Relaxed structures: CdTe/Zn0.4375Cd0.5625Te on Zn0.4375Cd0.5625Te(110)

Each layer is strained to the substrate's lattice, and an alloy is one quasirandom cell.

Bulk CdTe, strained in its (110) plane (CdTe), relaxed in r2SCAN+rVV10:
{"group": "Imm2", "cell": {"a": 4.48, "b": 4.76, "c": 6.335}, "sites": [["Cd", "2a", 0, 0, 0.0067], ["Te", "2b", 0, 0.5, 0.2433]]}

Bulk Zn0.4375Cd0.5625Te, strained in its (110) plane (9 Cd, 16 Te and 7 Zn atoms), relaxed in r2SCAN+rVV10:
32
Lattice="8.959 0 0 0 12.67 0 0 0 8.9554" pbc="T T T"
Te 6.833 4.907 1.122
Te 2.239 11.077 1.122
Te 2.138 4.78 1.231
Zn 0.049 6.41 1.168
Cd 4.445 6.38 1.153
Te 6.719 11.202 1.235
Zn 0.043 12.602 1.164
Zn 4.434 12.611 1.161
Te 4.367 1.579 3.243
Te 0.108 1.553 3.252
Zn 2.222 3.134 3.298
Cd 6.73 3.132 3.298
Te 0.001 8.047 3.252
Te 4.483 8.132 3.335
Zn 2.222 9.532 3.303
Zn 6.74 9.543 3.299
Te 2.234 4.625 5.482
Cd 4.432 6.387 5.542
Te 6.725 10.995 5.494
Te 6.717 4.75 5.598
Cd 0.04 6.401 5.556
Te 2.222 10.878 5.6
Cd 0.038 12.625 5.559
Cd 4.43 12.622 5.556
Te 4.376 8.013 7.837
Te 0 1.429 7.945
Te 4.476 1.456 7.947
Cd 2.223 3.145 7.888
Cd 6.733 3.137 7.899
Te 0.116 7.921 7.947
Zn 2.222 9.523 7.894
Cd 6.751 9.533 7.906

A superlattice of the two layers (50 Cd, 64 Te and 14 Zn atoms), relaxed in r2SCAN:
128
Lattice="8.959 0 0 0 12.67 0 0 0 36.9489" pbc="T T T"
Te 2.234 10.941 1.11
Cd 0.012 6.389 1.238
Cd 0.024 12.658 1.241
Cd 4.445 12.66 1.226
Te 2.237 4.696 1.251
Te 6.715 4.737 1.267
Cd 4.459 6.39 1.254
Te 6.715 11.026 1.267
Te 0.001 1.509 3.606
Te 4.47 1.505 3.6
Cd 2.236 3.183 3.619
Cd 6.714 3.18 3.61
Te 4.47 7.866 3.641
Te 8.958 7.86 3.633
Cd 2.233 9.536 3.565
Cd 6.716 9.522 3.641
Cd 4.471 0.027 5.994
Cd 8.958 0.027 5.995
Te 2.235 4.68 5.999
Te 6.714 4.678 5.991
Cd 4.474 6.35 6.003
Cd 8.955 6.352 6.006
Te 2.234 11.023 5.96
Te 6.715 11.033 6.008
Cd 2.232 9.532 8.35
Te 4.472 1.516 8.38
Te 8.955 1.518 8.375
Cd 2.234 3.188 8.38
Cd 6.713 3.185 8.371
Te 4.473 7.862 8.367
Te 8.955 7.856 8.381
Cd 6.715 9.527 8.38
Te 6.715 4.691 10.742
Cd 4.473 6.357 10.737
Te 2.234 11.018 10.739
Cd 4.473 0.022 10.764
Cd 8.956 0.023 10.755
Te 2.234 4.687 10.757
Cd 8.956 6.361 10.765
Te 6.716 11.023 10.758
Te 4.477 1.518 13.148
Te 8.956 1.526 13.129
Cd 2.238 3.192 13.137
Cd 6.715 3.192 13.116
Te 4.475 7.853 13.11
Cd 2.234 9.523 13.122
Cd 6.719 9.521 13.132
Te 8.957 7.843 13.157
Cd 4.48 0.04 15.546
Cd 8.957 0.039 15.512
Te 2.236 4.664 15.535
Te 6.72 4.664 15.507
Cd 4.479 6.342 15.475
Cd 8.957 6.352 15.548
Te 2.235 11.04 15.488
Te 6.723 11.033 15.5
Te 4.478 7.932 17.786
Cd 2.221 3.146 17.908
Cd 6.739 3.141 17.878
Te 0.013 7.84 17.948
Cd 2.216 9.57 17.883
Cd 6.753 9.561 17.897
Te 0.002 1.431 17.955
Te 4.479 1.473 17.976
Te 6.829 4.882 20.087
Cd 4.454 6.376 20.117
Te 2.136 4.792 20.205
Zn 0.031 6.396 20.161
Te 2.244 11.176 20.219
Te 6.721 11.217 20.197
Zn 0.021 12.643 20.165
Zn 4.463 12.654 20.167
Te 4.377 1.614 22.248
Te 0.005 8.064 22.221
Te 0.105 1.589 22.252
Zn 2.228 3.165 22.285
Cd 6.732 3.165 22.301
Te 4.484 8.142 22.294
Zn 2.23 9.552 22.325
Zn 6.739 9.562 22.264
Te 2.237 4.655 24.47
Cd 0.042 6.431 24.537
Cd 4.436 6.418 24.526
Te 6.728 11.004 24.469
Cd 0.04 12.638 24.547
Cd 4.436 12.635 24.547
Te 6.721 4.783 24.598
Te 2.227 10.892 24.619
Te 4.384 8.027 26.839
Te 0.003 1.447 26.935
Te 4.482 1.478 26.933
Cd 2.225 3.166 26.874
Cd 6.739 3.162 26.897
Te 0.124 7.944 26.934
Zn 2.234 9.541 26.913
Cd 6.756 9.553 26.894
Te 6.841 4.922 29.087
Zn 0.053 6.435 29.109
Cd 4.452 6.398 29.118
Te 2.246 11.104 29.085
Zn 0.045 12.622 29.113
Zn 4.441 12.635 29.103
Te 2.141 4.8 29.175
Te 6.722 11.22 29.182
Te 0.116 1.567 31.209
Te 4.374 1.603 31.183
Zn 2.229 3.155 31.245
Te 0.007 8.08 31.183
Cd 6.739 3.151 31.273
Te 4.488 8.153 31.305
Zn 2.233 9.557 31.263
Zn 6.742 9.569 31.254
Te 2.238 4.67 33.412
Cd 0.042 6.426 33.475
Cd 4.434 6.418 33.524
Te 6.725 11.011 33.457
Cd 0.046 12.633 33.517
Cd 4.432 12.631 33.484
Te 6.72 4.793 33.561
Te 2.234 10.885 33.569
Te 4.477 1.526 35.822
Te 8.957 1.534 35.844
Cd 2.239 3.205 35.821
Te 0.103 7.955 35.845
Zn 2.238 9.493 35.842
Cd 6.722 9.515 35.846
Cd 6.716 3.202 35.87
Te 4.375 7.96 35.88
